Relaxed structures: InOCl on PtO2

In the stack, the two sheets are strained by up to about 3% to share a cell.

The stack (Cl18In18O50Pt16), relaxed in r2SCAN+rVV10:
102
Lattice="10.6938 0 0 0 12.3612 0 0 0 24.43" pbc="T T F"
O 3.569 0.001 6.98
O 8.907 0.001 6.982
O 0.89 1.543 6.976
O 6.237 1.545 6.986
O 3.567 3.092 6.982
O 8.908 3.091 6.981
O 0.893 4.634 6.975
O 6.237 4.635 6.986
O 3.565 6.18 6.983
O 8.908 6.18 6.979
O 0.893 7.728 6.975
O 6.237 7.726 6.986
O 3.568 9.269 6.981
O 8.908 9.27 6.981
O 0.889 10.817 6.976
O 6.237 10.816 6.986
Pt 10.692 0 7.945
Pt 2.674 1.545 7.944
Pt 0.001 3.09 7.942
Pt 2.673 4.635 7.949
Pt 0.002 6.181 7.939
Pt 2.673 7.726 7.948
Pt 0 9.272 7.944
Pt 2.674 10.816 7.942
Pt 5.348 0 7.955
Pt 8.02 1.546 7.952
Pt 5.347 3.091 7.955
Pt 8.021 4.636 7.952
Pt 5.347 6.181 7.953
Pt 8.021 7.725 7.952
Pt 5.347 9.271 7.955
Pt 8.02 10.816 7.952
O 7.133 0 8.92
O 4.453 1.546 8.921
O 9.806 1.548 8.915
O 1.781 3.086 8.911
O 7.131 3.09 8.923
O 4.452 4.637 8.918
O 9.81 4.638 8.905
O 1.781 6.182 8.916
O 7.13 6.181 8.923
O 4.452 7.724 8.919
O 9.81 7.723 8.907
O 1.782 9.276 8.907
O 7.132 9.272 8.922
O 4.453 10.816 8.921
O 9.805 10.815 8.917
O 1.781 12.36 8.9
Cl 5.655 0.17 11.833
Cl 9.217 0.167 11.833
Cl 2.095 4.293 11.838
Cl 5.661 4.291 11.835
Cl 9.213 4.285 11.847
Cl 2.095 8.403 11.842
Cl 5.658 8.412 11.832
Cl 9.215 8.418 11.842
Cl 2.097 0.172 11.852
In 0.309 0.17 13.639
In 3.876 0.17 13.64
In 7.438 0.17 13.632
In 0.311 4.29 13.64
In 3.876 4.29 13.637
In 7.437 4.29 13.638
In 0.31 8.41 13.638
In 3.875 8.41 13.635
In 7.436 8.411 13.634
O 0.309 10.471 14.249
O 0.31 2.23 14.25
O 3.875 2.23 14.251
O 7.439 2.229 14.252
O 0.31 6.35 14.25
O 3.876 6.351 14.251
O 7.439 6.352 14.25
O 3.874 10.47 14.251
O 7.439 10.472 14.252
O 2.092 0.169 15.001
O 5.656 0.169 14.995
O 9.222 0.169 14.995
O 2.093 4.291 14.996
O 5.657 4.291 14.996
O 9.222 4.291 14.999
O 2.092 8.411 14.997
O 5.655 8.411 14.994
O 9.222 8.41 14.997
In 2.093 2.229 15.611
In 5.658 2.229 15.611
In 9.22 2.229 15.611
In 2.093 6.351 15.611
In 5.658 6.353 15.611
In 9.221 6.352 15.611
In 2.093 10.471 15.611
In 5.656 10.47 15.611
In 9.221 10.47 15.612
Cl 0.31 2.231 17.409
Cl 3.876 2.23 17.41
Cl 7.439 2.23 17.41
Cl 0.311 6.348 17.41
Cl 3.875 6.349 17.41
Cl 7.439 6.35 17.409
Cl 0.31 10.474 17.411
Cl 3.876 10.474 17.411
Cl 7.439 10.47 17.409
